Relaxed crystal structures

TaNiB2 (Pnma), relaxed in PBE:
{"group": "Pnma", "cell": {"a": 6.04, "b": 3.118, "c": 8.184}, "sites": [["Ta", "4c", 0.1325, 0.25, 0.1327], ["Ni", "4c", 0.0013, 0.25, 0.6164], ["B", "4c", 0.1722, 0.25, 0.8326], ["B", "4c", 0.2421, 0.25, 0.4243]]}

TaNi3 (I4/mmm), relaxed in PBE:
{"group": "I4/mmm", "cell": {"a": 3.636, "c": 7.496}, "sites": [["Ta", "2a", 0, 0, 0], ["Ni", "2b", 0, 0, 0.5], ["Ni", "4d", 0, 0.5, 0.25]]}

TaNiP (Pnma), relaxed in PBE:
{"group": "Pnma", "cell": {"a": 6.116, "b": 3.583, "c": 7.124}, "sites": [["Ta", "4c", 0.0221, 0.25, 0.6657], ["Ni", "4c", 0.15, 0.25, 0.0688], ["P", "4c", 0.282, 0.25, 0.3764]]}

Ni3Ta2S8 (C2/m), relaxed in PBE:
{"group": "C2/m", "cell": {"a": 13.976, "b": 3.333, "c": 14.337, "beta": 123.98}, "sites": [["Ta", "4i", 0.0817, 0.5, 0.2125], ["Ni", "2a", 0, 0, 0], ["Ni", "4i", 0.157, 0, 0.399], ["S", "4i", 0.1735, 0, 0.1584], ["S", "4i", 0.9271, 0, 0.1028], ["S", "4i", 0.2673, 0.5, 0.4006], ["S", "4i", 0.0287, 0.5, 0.3471]]}

Ni3Ta2S8 (Fmmm), relaxed in PBE:
{"group": "Fmmm", "cell": {"a": 24.177, "b": 3.337, "c": 14.328}, "sites": [["Ta", "8g", 0.6065, 0, 0], ["Ni", "4a", 0, 0, 0], ["Ni", "8g", 0.2005, 0, 0], ["S", "16n", 0.0658, 0, 0.1074], ["S", "16n", 0.6875, 0, 0.1025]]}

Ni2TaTe2 (Pnma), relaxed in PBE:
{"group": "Pnma", "cell": {"a": 6.251, "b": 3.734, "c": 17.756}, "sites": [["Ta", "4c", 0.5311, 0.75, 0.0645], ["Ni", "4c", 0.2276, 0.25, 0.0673], ["Ni", "4c", 0.8311, 0.25, 0.0211], ["Te", "4c", 0.4713, 0.25, 0.182], ["Te", "4c", 0.9723, 0.75, 0.1135]]}

Ni5Ta2S10 (P2/m), relaxed in PBE:
{"group": "P2/m", "cell": {"a": 6.582, "b": 3.351, "c": 16.311, "beta": 95.39}, "sites": [["Ta", "2n", 0.0356, 0.5, 0.1536], ["Ni", "1a", 0, 0, 0], ["Ni", "1d", 0.5, 0, 0], ["Ni", "1f", 0, 0.5, 0.5], ["Ni", "2m", 0.0678, 0, 0.2953], ["S", "2m", 0.2608, 0, 0.0937], ["S", "2m", 0.7827, 0, 0.0936], ["S", "2n", 0.2832, 0.5, 0.2751], ["S", "2n", 0.8437, 0.5, 0.2747], ["S", "2m", 0.1145, 0, 0.4349]]}

TaNiSi (Pnma), relaxed in PBE:
{"group": "Pnma", "cell": {"a": 6.218, "b": 3.695, "c": 7.072}, "sites": [["Ta", "4c", 0.0174, 0.25, 0.6763], ["Ni", "4c", 0.1559, 0.25, 0.0697], ["Si", "4c", 0.2817, 0.25, 0.3843]]}

TaNiP (P-62m), relaxed in PBE:
{"group": "P-62m", "cell": {"a": 6.042, "c": 3.734}, "sites": [["Ta", "3f", 0.4069, 0, 0], ["Ni", "3g", 0.7421, 0, 0.5], ["P", "1a", 0, 0, 0], ["P", "2d", "1/3", "2/3", 0.5]]}

TaNiAl (F-43m), relaxed in PBE:
{"group": "F-43m", "cell": {"a": 5.773}, "sites": [["Ta", "4a", 0, 0, 0], ["Al", "4b", 0.5, 0.5, 0.5], ["Ni", "4c", 0.25, 0.25, 0.25]]}

TaNiGa (F-43m), relaxed in PBE:
{"group": "F-43m", "cell": {"a": 5.748}, "sites": [["Ta", "4a", 0, 0, 0], ["Ga", "4b", 0.5, 0.5, 0.5], ["Ni", "4c", 0.25, 0.25, 0.25]]}

Ta6Ni7Ga6 (P-4m2), relaxed in PBE:
{"group": "P-4m2", "cell": {"a": 4.076, "c": 17.535}, "sites": [["Ta", "2g", 0, 0.5, 0.0921], ["Ta", "2g", 0, 0.5, 0.7454], ["Ta", "2g", 0, 0.5, 0.4183], ["Ga", "2g", 0, 0.5, 0.9114], ["Ga", "2g", 0, 0.5, 0.2553], ["Ga", "2g", 0, 0.5, 0.5819], ["Ni", "1a", 0, 0, 0], ["Ni", "1b", 0.5, 0.5, 0], ["Ni", "2f", 0.5, 0.5, 0.174], ["Ni", "2e", 0, 0, 0.3365], ["Ni", "1c", 0.5, 0.5, 0.5]]}
